Relaxed structures: Pbcn Mo2C(101) on P-3m1 HfTe2(0001)

2 cells of Mo2C(101) on 6 of HfTe2(0001), with [10-1] along [1-100]; the film is strained by −1.7% and −2.3% in the plane and +1.9% along its normal. The learned potential PET-MAD placed the film on the substrate, for up to three pairs of terminations. DFT then relaxed up to 6 Å on each side of the interface, with the rest of the substrate held and the rest of the film rigid, and the same atoms of each slab alone.

The interface (28 C, 12 Hf, 56 Mo and 24 Te atoms), relaxed in r2SCAN+rVV10:
120
Lattice="0 6.8659 0 -11.8922 0 0 0 0 38.4" pbc="T T F"
Te -9.913 1.141 7.325
Te -5.949 1.141 7.325
Te -1.985 1.141 7.325
Te -7.931 4.574 7.325
Te -3.967 4.574 7.325
Te -0.003 4.574 7.325
Hf -9.914 3.424 9.079
Hf -5.95 3.424 9.079
Hf -1.986 3.424 9.079
Hf -7.932 6.857 9.079
Hf -3.968 6.857 9.079
Hf -0.004 6.857 9.079
Te -7.932 2.288 10.827
Te -3.968 2.288 10.827
Te -0.004 2.288 10.827
Te -9.914 5.721 10.827
Te -5.95 5.721 10.827
Te -1.986 5.721 10.827
Te -5.995 1.143 14.007
Te -2.065 1.208 14.033
Te -9.836 1.231 14.142
Te -8 4.544 14.108
Te -3.95 4.551 14.081
Te -11.854 4.582 14.223
Hf -0.028 0.212 15.664
Hf -5.969 3.402 15.737
Hf -4.049 6.865 15.721
Hf -7.879 6.781 15.797
Hf -1.987 3.429 15.889
Hf -9.833 3.45 16.048
Te -1.951 5.881 17.401
Te -10.068 5.927 17.512
Te -7.699 2.056 17.595
Te -4.114 2.188 17.577
Te -5.875 5.601 17.642
Te -0.081 2.277 17.798
Mo -8.674 4.084 19.016
Mo -2.395 3.765 19.092
Mo -7.258 5.979 20.069
Mo -4.214 6.014 20.119
Mo -1.238 5.99 20.098
C -2.669 0.547 20.19
C -8.639 0.602 20.18
C -4.158 3.989 20.163
C -10.228 4.038 20.254
Mo -10.225 6.11 20.253
Mo -4.163 1.976 20.591
Mo -1.233 2.035 20.57
Mo -7.263 2.078 20.579
Mo -10.112 2.037 20.682
Mo -11.545 4.247 21.838
Mo -8.622 4.151 21.789
Mo -5.545 4.247 21.761
Mo -2.668 4.153 21.777
C -5.706 2.172 21.968
C -11.652 2.182 22.053
C -7.147 5.595 22.062
C -1.231 5.613 22.127
Mo -5.616 0.117 22.31
Mo -8.617 0.222 22.34
Mo -2.7 0.207 22.328
Mo -11.603 0.127 22.396
Mo -10.151 2.342 23.533
Mo -7.155 2.282 23.514
Mo -4.234 2.348 23.504
Mo -1.231 2.278 23.532
C -10.12 0.289 23.836
C -4.202 0.293 23.828
C -2.699 3.714 23.848
C -8.62 3.724 23.855
Mo -10.175 5.102 24.13
Mo -4.238 5.1 24.122
Mo -7.179 5.188 24.129
Mo -1.247 5.175 24.171
Mo -8.645 0.418 25.32
Mo -2.699 0.418 25.32
Mo -11.601 0.475 25.339
Mo -5.655 0.475 25.339
C -7.19 1.865 25.618
C -1.244 1.865 25.618
C -11.619 5.296 25.617
C -5.673 5.296 25.617
Mo -11.598 3.25 25.886
Mo -8.645 3.314 25.908
Mo -5.652 3.25 25.886
Mo -2.699 3.314 25.908
Mo -7.184 5.402 27.081
Mo -1.238 5.402 27.081
Mo -10.196 5.487 27.125
Mo -4.25 5.487 27.125
C -10.129 3.448 27.409
C -4.183 3.448 27.409
C -8.633 6.853 27.398
C -2.687 6.853 27.398
Mo -10.145 1.412 27.637
Mo -4.199 1.412 27.637
Mo -7.157 1.423 27.667
Mo -1.211 1.423 27.667
Mo -11.579 3.631 28.935
Mo -8.614 3.591 28.94
Mo -5.633 3.631 28.935
Mo -2.668 3.591 28.94
C -11.618 1.568 29.146
C -5.672 1.568 29.146
C -7.158 5.013 29.254
C -1.212 5.013 29.254
Mo -11.608 6.384 29.323
Mo -5.662 6.384 29.323
Mo -8.603 6.453 29.445
Mo -2.657 6.453 29.445
Mo -7.345 1.804 30.412
Mo -1.399 1.804 30.412
Mo -10.127 1.583 30.547
Mo -4.181 1.583 30.547
C -10.214 6.452 30.892
C -4.268 6.452 30.892
Mo -10.202 4.447 30.97
Mo -4.256 4.447 30.97
C -8.733 3.101 31.093
C -2.787 3.101 31.093

The strained slab of Pbcn Mo2C(101) alone (28 C and 56 Mo atoms), relaxed in r2SCAN+rVV10:
84
Lattice="0 6.8659 0 -11.8922 0 0 0 0 25.6" pbc="T T F"
Mo -8.281 3.933 6.862
Mo -2.334 3.933 6.862
C -8.688 0.607 7.544
C -2.742 0.607 7.544
C -10.138 3.992 7.683
C -4.192 3.992 7.683
Mo -7.207 6.068 7.684
Mo -1.261 6.068 7.684
Mo -10.205 6.08 7.785
Mo -4.259 6.08 7.785
Mo -10.071 1.997 8.3
Mo -7.344 2.028 8.341
Mo -4.125 1.997 8.3
Mo -1.398 2.027 8.341
Mo -11.551 4.216 9.295
Mo -5.605 4.216 9.296
Mo -8.636 4.183 9.389
Mo -2.69 4.183 9.389
C -11.654 2.167 9.653
C -5.708 2.167 9.653
C -7.154 5.618 9.677
C -1.208 5.618 9.677
Mo -11.556 0.101 9.929
Mo -5.61 0.101 9.929
Mo -8.628 0.222 9.962
Mo -2.682 0.222 9.962
Mo -10.163 2.337 11.127
Mo -7.163 2.286 11.149
Mo -4.217 2.337 11.128
Mo -1.217 2.286 11.149
C -10.134 0.282 11.444
C -4.188 0.282 11.444
C -8.634 3.722 11.471
C -2.688 3.722 11.471
Mo -10.199 5.092 11.738
Mo -4.253 5.092 11.737
Mo -7.177 5.181 11.738
Mo -1.231 5.181 11.738
Mo -8.648 0.416 12.933
Mo -2.702 0.416 12.933
Mo -11.604 0.474 12.952
Mo -5.658 0.474 12.952
C -7.193 1.863 13.232
C -1.247 1.863 13.232
C -11.622 5.294 13.23
C -5.676 5.294 13.23
Mo -11.601 3.249 13.5
Mo -5.655 3.249 13.5
Mo -8.648 3.313 13.522
Mo -2.702 3.313 13.522
Mo -7.187 5.401 14.694
Mo -1.241 5.401 14.694
Mo -10.199 5.485 14.738
Mo -4.253 5.485 14.738
C -10.132 3.446 15.022
C -4.186 3.446 15.022
C -8.636 6.852 15.012
C -2.69 6.852 15.012
Mo -10.147 1.41 15.251
Mo -7.16 1.422 15.281
Mo -4.201 1.41 15.251
Mo -1.214 1.422 15.281
Mo -11.582 3.63 16.548
Mo -5.636 3.63 16.548
Mo -8.617 3.589 16.553
Mo -2.671 3.589 16.553
C -11.621 1.566 16.76
C -5.675 1.566 16.76
C -7.161 5.011 16.867
C -1.215 5.011 16.867
Mo -11.611 6.382 16.936
Mo -5.665 6.382 16.936
Mo -8.606 6.451 17.058
Mo -2.66 6.451 17.058
Mo -7.348 1.802 18.026
Mo -1.402 1.802 18.026
Mo -10.13 1.582 18.161
Mo -4.184 1.582 18.161
C -10.217 6.45 18.505
C -4.271 6.45 18.505
Mo -10.205 4.446 18.583
Mo -4.258 4.446 18.583
C -8.736 3.1 18.706
C -2.79 3.1 18.706

The interface (28 C, 12 Hf, 56 Mo and 24 Te atoms), relaxed in r2SCAN+rVV10:
120
Lattice="0 6.8659 0 -11.8922 0 0 0 0 38.4" pbc="T T F"
Te -9.913 1.141 7.313
Te -5.949 1.141 7.313
Te -1.985 1.141 7.313
Te -7.931 4.574 7.313
Te -3.967 4.574 7.313
Te -0.003 4.574 7.313
Hf -9.914 3.424 9.068
Hf -5.95 3.424 9.068
Hf -1.986 3.424 9.068
Hf -7.932 6.857 9.068
Hf -3.968 6.857 9.068
Hf -0.004 6.857 9.068
Te -7.932 2.288 10.815
Te -3.968 2.288 10.815
Te -0.004 2.288 10.815
Te -9.914 5.721 10.815
Te -5.95 5.721 10.815
Te -1.986 5.721 10.815
Te -5.939 1.181 14.008
Te -1.951 1.134 14.08
Te -9.943 1.161 14.133
Te -3.896 4.6 14.107
Te -7.988 4.659 14.127
Te 0.001 4.608 14.153
Hf -5.948 3.459 15.703
Hf -7.884 0.15 15.826
Hf -3.981 0.071 15.78
Hf -1.94 3.34 15.842
Hf -0.04 0.04 15.917
Hf -9.935 3.409 15.851
Te -4.064 2.318 17.535
Te -2.058 5.614 17.508
Te -9.853 5.736 17.47
Te -7.82 2.419 17.609
Te -5.921 5.71 17.56
Te -0.004 2.278 17.823
Mo -7.268 6.436 19.931
C -8.859 0.829 20.018
C -2.846 0.845 19.974
Mo -4.335 6.225 19.969
Mo -1.296 6.437 19.972
C -10.298 4.22 20.129
C -4.306 4.271 20.077
Mo -10.278 6.18 20.109
Mo -10.31 2.277 20.444
Mo -4.279 2.303 20.383
Mo -7.39 2.237 20.514
Mo -1.417 2.27 20.591
Mo -8.7 4.34 21.557
Mo -2.763 4.373 21.559
Mo -5.738 4.459 21.62
Mo -11.693 4.458 21.71
C -5.779 2.403 21.824
C -11.727 2.409 21.909
C -7.291 5.853 21.862
C -1.359 5.859 21.9
Mo -5.732 0.365 22.135
Mo -2.827 0.468 22.146
Mo -11.72 0.373 22.236
Mo -8.774 0.452 22.17
Mo -7.266 2.526 23.374
Mo -1.337 2.547 23.39
Mo -10.258 2.582 23.391
Mo -4.349 2.588 23.379
C -8.727 3.981 23.631
C -2.816 3.979 23.628
C -10.247 0.528 23.685
C -4.313 0.54 23.668
Mo -7.297 5.444 23.948
Mo -10.287 5.34 23.977
Mo -4.346 5.355 23.968
Mo -1.367 5.443 23.981
Mo -8.76 0.658 25.148
Mo -2.814 0.658 25.148
Mo -11.716 0.716 25.167
Mo -5.77 0.716 25.167
C -7.305 2.105 25.446
C -1.359 2.105 25.446
C -11.734 5.536 25.445
C -5.788 5.536 25.445
Mo -11.713 3.491 25.714
Mo -5.767 3.491 25.714
Mo -8.76 3.555 25.736
Mo -2.814 3.555 25.736
Mo -7.289 5.649 26.924
Mo -1.343 5.649 26.924
Mo -10.294 5.729 26.944
Mo -4.348 5.729 26.944
C -8.746 0.23 27.238
C -2.8 0.23 27.238
C -10.248 3.684 27.205
C -4.302 3.684 27.205
Mo -10.267 1.645 27.473
Mo -4.321 1.645 27.473
Mo -7.285 1.669 27.502
Mo -1.339 1.669 27.502
Mo -8.777 3.764 28.735
Mo -2.831 3.764 28.735
Mo -11.681 3.854 28.74
Mo -5.735 3.854 28.74
C -11.713 1.812 28.985
C -5.767 1.812 28.985
C -7.303 5.242 28.99
C -1.357 5.242 28.99
Mo -11.711 6.648 29.218
Mo -5.765 6.648 29.218
Mo -8.745 6.711 29.323
Mo -2.799 6.711 29.323
Mo -7.4 2.034 30.27
Mo -1.454 2.034 30.27
Mo -10.163 1.888 30.391
Mo -4.217 1.888 30.391
C -10.301 6.77 30.806
C -4.355 6.77 30.806
Mo -7.276 4.663 30.9
Mo -1.33 4.663 30.9
Mo -10.368 4.79 30.868
Mo -4.422 4.79 30.868
C -8.84 3.357 31.07
C -2.894 3.357 31.07

The strained slab of Pbcn Mo2C(101) alone (28 C and 56 Mo atoms), relaxed in r2SCAN+rVV10:
84
Lattice="0 6.8659 0 -11.8922 0 0 0 0 25.6" pbc="T T F"
C -8.865 0.885 7.117
C -2.919 0.885 7.117
C -10.301 4.282 7.4
C -4.354 4.282 7.401
Mo -10.3 6.27 7.444
Mo -4.354 6.27 7.444
Mo -7.221 6.537 7.357
Mo -1.275 6.537 7.357
Mo -10.198 2.337 7.834
Mo -4.252 2.337 7.834
Mo -7.445 2.225 7.998
Mo -1.498 2.225 7.998
Mo -8.731 4.41 8.94
Mo -2.784 4.41 8.94
Mo -11.713 4.454 8.986
Mo -5.767 4.454 8.986
C -11.729 2.422 9.245
C -5.783 2.422 9.245
C -7.298 5.876 9.239
C -1.352 5.876 9.239
Mo -11.679 0.383 9.542
Mo -5.733 0.383 9.542
Mo -8.776 0.482 9.468
Mo -2.83 0.482 9.468
Mo -10.265 2.597 10.737
Mo -7.266 2.572 10.749
Mo -4.319 2.597 10.736
Mo -1.32 2.572 10.749
C -10.234 0.551 11.036
C -4.288 0.551 11.036
C -8.74 4.008 10.998
C -2.794 4.008 10.998
Mo -10.283 5.368 11.336
Mo -4.337 5.368 11.336
Mo -7.292 5.466 11.317
Mo -1.345 5.466 11.317
Mo -11.71 0.734 12.528
Mo -8.754 0.677 12.509
Mo -5.764 0.734 12.528
Mo -2.808 0.677 12.509
C -7.299 2.124 12.807
C -1.353 2.124 12.807
C -11.728 5.555 12.806
C -5.782 5.555 12.806
Mo -11.707 3.509 13.075
Mo -5.761 3.509 13.075
Mo -8.754 3.573 13.097
Mo -2.808 3.573 13.097
Mo -10.288 5.747 14.305
Mo -7.282 5.668 14.286
Mo -4.342 5.747 14.305
Mo -1.336 5.668 14.286
C -8.74 0.248 14.599
C -2.794 0.248 14.599
C -10.242 3.703 14.566
C -4.296 3.703 14.566
Mo -10.261 1.664 14.834
Mo -4.314 1.664 14.834
Mo -7.279 1.688 14.863
Mo -1.333 1.688 14.863
Mo -8.771 3.782 16.096
Mo -2.825 3.782 16.096
Mo -11.675 3.873 16.101
Mo -5.729 3.873 16.101
C -11.707 1.83 16.346
C -5.761 1.83 16.346
C -7.297 5.26 16.351
C -1.351 5.26 16.351
Mo -11.705 6.667 16.579
Mo -5.759 6.667 16.579
Mo -8.739 6.73 16.684
Mo -2.793 6.73 16.684
Mo -7.393 2.053 17.631
Mo -1.447 2.053 17.631
Mo -10.157 1.907 17.752
Mo -4.211 1.907 17.752
Mo -10.362 4.809 18.229
Mo -4.415 4.809 18.229
C -10.295 6.788 18.167
C -4.348 6.788 18.167
Mo -7.27 4.682 18.261
Mo -1.324 4.682 18.261
C -8.834 3.376 18.431
C -2.888 3.376 18.431

The interface (28 C, 12 Hf, 56 Mo and 24 Te atoms), relaxed in r2SCAN+rVV10:
120
Lattice="0 6.8659 0 -11.8922 0 0 0 0 38.4" pbc="T T F"
Te -9.913 1.141 7.031
Te -5.949 1.141 7.031
Te -1.985 1.141 7.031
Te -7.931 4.574 7.031
Te -3.967 4.574 7.031
Te -0.003 4.574 7.031
Hf -9.914 3.424 8.785
Hf -5.95 3.424 8.785
Hf -1.986 3.424 8.785
Hf -7.932 6.857 8.785
Hf -3.968 6.857 8.785
Hf -0.004 6.857 8.785
Te -7.932 2.288 10.533
Te -3.968 2.288 10.533
Te -0.004 2.288 10.533
Te -9.914 5.721 10.533
Te -5.95 5.721 10.533
Te -1.986 5.721 10.533
Te -5.885 1.199 13.741
Te -2.062 1.194 13.828
Te -8.023 4.633 13.808
Te -3.92 4.619 13.786
Te -9.997 1.157 13.855
Te -0.061 4.603 13.887
Hf -5.959 3.524 15.408
Hf -7.832 0.114 15.456
Hf -0.177 0.03 15.583
Hf -9.981 3.381 15.565
Hf -2.03 3.429 15.608
Hf -3.984 6.832 15.612
Te -9.896 5.788 17.084
Te -4.12 2.327 17.231
Te -7.848 2.377 17.269
Te -6.052 5.749 17.334
Te -2.046 5.678 17.415
Te -0.022 2.235 17.497
Mo -4.114 6.149 19.44
C -8.733 0.749 19.651
C -2.713 0.758 19.669
C -10.203 4.157 19.744
C -4.192 4.188 19.677
Mo -10.1 6.146 19.768
Mo -10.247 2.188 20.016
Mo -4.249 2.197 19.997
Mo -7.331 2.078 20.089
Mo -1.345 2.091 20.117
Mo -8.597 4.216 21.166
Mo -2.635 4.214 21.155
Mo -5.613 4.348 21.2
Mo -11.607 4.322 21.294
C -5.718 2.249 21.402
C -7.18 5.665 21.375
C -1.249 5.671 21.392
C -11.656 2.235 21.457
Mo -8.632 0.239 21.719
Mo -5.676 0.178 21.682
Mo -2.721 0.236 21.708
Mo -11.674 0.182 21.766
Mo -10.179 2.411 22.949
Mo -7.166 2.363 22.942
Mo -4.27 2.428 22.936
Mo -1.235 2.367 22.95
C -10.16 0.349 23.209
C -4.233 0.362 23.189
C -8.643 3.809 23.215
C -2.72 3.806 23.199
Mo -10.216 5.173 23.505
Mo -4.282 5.177 23.494
Mo -7.209 5.268 23.517
Mo -1.296 5.275 23.546
Mo -8.673 0.503 24.708
Mo -2.733 0.497 24.705
Mo -11.616 0.561 24.72
Mo -5.673 0.563 24.705
C -7.215 1.946 25.011
C -1.269 1.946 25.011
C -11.644 5.377 25.009
C -5.698 5.377 25.009
Mo -11.623 3.331 25.279
Mo -5.677 3.331 25.279
Mo -8.67 3.395 25.301
Mo -2.724 3.395 25.301
Mo -7.202 5.495 26.48
Mo -1.256 5.495 26.48
Mo -10.197 5.561 26.506
Mo -4.25 5.561 26.506
C -8.656 0.087 26.763
C -2.71 0.087 26.763
C -10.157 3.515 26.776
C -4.211 3.515 26.776
Mo -10.198 1.475 27.068
Mo -7.202 1.522 27.09
Mo -4.252 1.475 27.068
Mo -1.256 1.522 27.09
Mo -8.662 3.611 28.28
Mo -2.716 3.611 28.28
Mo -11.567 3.688 28.31
Mo -5.621 3.688 28.31
C -7.178 5.073 28.532
C -1.232 5.073 28.532
C -11.665 1.632 28.587
C -5.719 1.632 28.587
Mo -8.701 6.481 28.823
Mo -2.755 6.481 28.823
Mo -11.558 6.457 28.869
Mo -5.612 6.457 28.869
Mo -10.092 1.8 29.939
Mo -4.146 1.8 29.939
Mo -7.31 1.786 29.96
Mo -1.364 1.786 29.96
C -8.687 3.235 30.545
C -2.741 3.235 30.545
Mo -10.259 4.605 30.468
Mo -4.313 4.605 30.468
Mo -7.251 4.658 30.517
Mo -1.305 4.658 30.517
C -10.233 6.671 30.497
C -4.287 6.671 30.497
Mo -8.42 6.776 31.35
Mo -2.474 6.776 31.35

The strained slab of Pbcn Mo2C(101) alone (28 C and 56 Mo atoms), relaxed in r2SCAN+rVV10:
84
Lattice="0 6.8659 0 -11.8922 0 0 0 0 25.6" pbc="T T F"
C -8.777 0.807 6.844
C -2.831 0.807 6.843
C -10.227 4.234 7.073
C -4.282 4.234 7.073
Mo -10.164 6.24 7.059
Mo -4.218 6.24 7.059
Mo -7.354 2.064 7.545
Mo -1.408 2.064 7.545
Mo -10.191 2.242 7.458
Mo -4.245 2.242 7.458
Mo -8.635 4.262 8.541
Mo -2.689 4.262 8.541
Mo -11.659 4.332 8.588
Mo -5.713 4.332 8.588
C -11.673 2.263 8.83
C -5.727 2.263 8.83
C -7.223 5.704 8.767
C -1.277 5.704 8.767
Mo -8.681 0.261 8.978
Mo -2.735 0.261 8.978
Mo -11.659 0.203 9.06
Mo -5.713 0.203 9.06
Mo -10.206 2.434 10.304
Mo -7.182 2.416 10.317
Mo -4.26 2.435 10.304
Mo -1.236 2.416 10.318
C -10.172 0.376 10.543
C -4.226 0.376 10.543
C -8.68 3.842 10.58
C -2.734 3.842 10.58
Mo -10.242 5.21 10.863
Mo -4.296 5.21 10.863
Mo -7.244 5.298 10.9
Mo -1.298 5.298 10.9
Mo -8.686 0.525 12.062
Mo -2.74 0.525 12.062
Mo -11.628 0.588 12.08
Mo -5.682 0.588 12.079
C -7.228 1.973 12.374
C -1.282 1.973 12.374
C -11.657 5.404 12.373
C -5.711 5.404 12.373
Mo -11.636 3.358 12.642
Mo -5.689 3.358 12.642
Mo -8.683 3.422 12.664
Mo -2.737 3.422 12.664
Mo -7.215 5.522 13.844
Mo -1.269 5.522 13.844
Mo -10.209 5.588 13.87
Mo -4.263 5.588 13.87
C -8.669 0.114 14.126
C -2.723 0.114 14.126
C -10.17 3.542 14.139
C -4.224 3.542 14.139
Mo -10.21 1.502 14.431
Mo -4.264 1.502 14.431
Mo -7.214 1.549 14.453
Mo -1.268 1.549 14.453
Mo -8.675 3.638 15.643
Mo -2.728 3.638 15.643
Mo -11.58 3.715 15.673
Mo -5.634 3.715 15.673
C -11.678 1.659 15.95
C -5.732 1.659 15.95
C -7.191 5.101 15.895
C -1.245 5.101 15.895
Mo -11.571 6.484 16.232
Mo -8.714 6.508 16.186
Mo -5.624 6.484 16.232
Mo -2.768 6.508 16.186
Mo -10.105 1.827 17.302
Mo -7.323 1.813 17.323
Mo -4.159 1.827 17.302
Mo -1.377 1.813 17.323
Mo -10.272 4.632 17.831
Mo -4.326 4.632 17.831
C -8.7 3.262 17.908
C -2.754 3.262 17.908
Mo -7.263 4.685 17.88
Mo -1.317 4.685 17.88
C -10.246 6.698 17.86
C -4.3 6.698 17.86
Mo -8.433 6.803 18.713
Mo -2.487 6.803 18.713
